Relaxed crystal structures

CdNiF6 (R-3), relaxed in r2SCAN+U:
{"group": "R-3", "cell": {"a": 4.961, "c": 13.797}, "sites": [["Cd", "3a", 0, 0, 0], ["Ni", "3b", 0, 0, 0.5], ["F", "18f", 0.0192, 0.3009, 0.4253]]}

Cd2Ni3F15 (P1), relaxed in r2SCAN+U:
{"group": "P1", "cell": {"a": 4.827, "b": 4.884, "c": 11.988, "alpha": 78.64, "beta": 78.86, "gamma": 60.84}, "sites": [["Cd", "1a", 0, 0, 0], ["Cd", "1a", 0.1948, 0.1927, 0.3981], ["Ni", "1a", 0.3873, 0.4151, 0.7858], ["Ni", "1a", 0.5975, 0.5977, 0.1979], ["Ni", "1a", 0.7926, 0.7839, 0.6076], ["F", "1a", 0.0682, 0.3776, 0.8754], ["F", "1a", 0.0942, 0.7411, 0.699], ["F", "1a", 0.1343, 0.502, 0.5141], ["F", "1a", 0.2614, 0.8493, 0.2849], ["F", "1a", 0.3443, 0.5979, 0.1078], ["F", "1a", 0.3512, 0.6922, 0.8721], ["F", "1a", 0.436, 0.1259, 0.7023], ["F", "1a", 0.5181, 0.8223, 0.52], ["F", "1a", 0.5933, 0.2636, 0.2864], ["F", "1a", 0.6023, 0.9325, 0.1074], ["F", "1a", 0.6561, 0.1054, 0.8759], ["F", "1a", 0.7256, 0.4548, 0.6993], ["F", "1a", 0.8322, 0.105, 0.5191], ["F", "1a", 0.8502, 0.5974, 0.2868], ["F", "1a", 0.9351, 0.3477, 0.1095]]}

Li2NiF6 (P42/mnm), relaxed in r2SCAN+U:
{"group": "P4_2/mnm", "cell": {"a": 4.523, "c": 8.661}, "sites": [["Ni", "2a", 0, 0, 0], ["Li", "4e", 0, 0, 0.3361], ["F", "4f", 0.2781, 0.2781, 0], ["F", "8j", 0.3116, 0.3116, 0.3489]]}

LiNi2F6 (Cmmm), relaxed in r2SCAN+U:
{"group": "Cmmm", "cell": {"a": 6.324, "b": 6.538, "c": 9.017}, "sites": [["Ni", "2a", 0, 0, 0], ["Ni", "4k", 0, 0, 0.3288], ["Ni", "2c", 0.5, 0, 0.5], ["Li", "4l", 0, 0.5, 0.1598], ["F", "4g", 0.2816, 0, 0], ["F", "8n", 0, 0.1931, 0.1626], ["F", "8o", 0.3003, 0, 0.3377], ["F", "4j", 0, 0.197, 0.5]]}

Cd2Ni3F12 (R-3), relaxed in r2SCAN+U:
{"group": "R-3", "cell": {"a": 5.124, "c": 27.919}, "sites": [["Ni", "3a", 0, 0, 0], ["Ni", "6c", 0, 0, 0.1663], ["Cd", "6c", 0, 0, 0.4122], ["F", "18f", 0.2917, 0.2768, 0.0365], ["F", "18f", 0.6808, 0.6649, 0.1274]]}

Hg2Ni3F15 (P1), relaxed in r2SCAN+U:
{"group": "P1", "cell": {"a": 4.847, "b": 4.928, "c": 12.138, "alpha": 79.57, "beta": 78.92, "gamma": 60.58}, "sites": [["Hg", "1a", 0, 0, 0], ["Hg", "1a", 0.1895, 0.1874, 0.3976], ["Ni", "1a", 0.3878, 0.4071, 0.7849], ["Ni", "1a", 0.5932, 0.605, 0.1969], ["Ni", "1a", 0.7907, 0.7694, 0.6103], ["F", "1a", 0.0661, 0.3792, 0.8739], ["F", "1a", 0.0968, 0.7265, 0.6997], ["F", "1a", 0.1399, 0.4833, 0.5159], ["F", "1a", 0.2468, 0.8585, 0.2817], ["F", "1a", 0.3502, 0.5888, 0.1074], ["F", "1a", 0.3562, 0.6849, 0.8693], ["F", "1a", 0.4339, 0.1166, 0.703], ["F", "1a", 0.518, 0.8066, 0.5224], ["F", "1a", 0.5892, 0.9376, 0.1075], ["F", "1a", 0.5939, 0.2763, 0.2847], ["F", "1a", 0.6547, 0.1008, 0.8732], ["F", "1a", 0.7255, 0.4416, 0.699], ["F", "1a", 0.8335, 0.0829, 0.5221], ["F", "1a", 0.8352, 0.6187, 0.2853], ["F", "1a", 0.9384, 0.3558, 0.1112]]}

NiF3 (R-3), relaxed in r2SCANh:
{"group": "R-3", "cell": {"a": 4.775, "c": 12.936}, "sites": [["Ni", "3a", 0, 0, 0], ["Ni", "3b", 0, 0, 0.5], ["F", "18f", -0.0188, 0.2937, 0.4205]]}
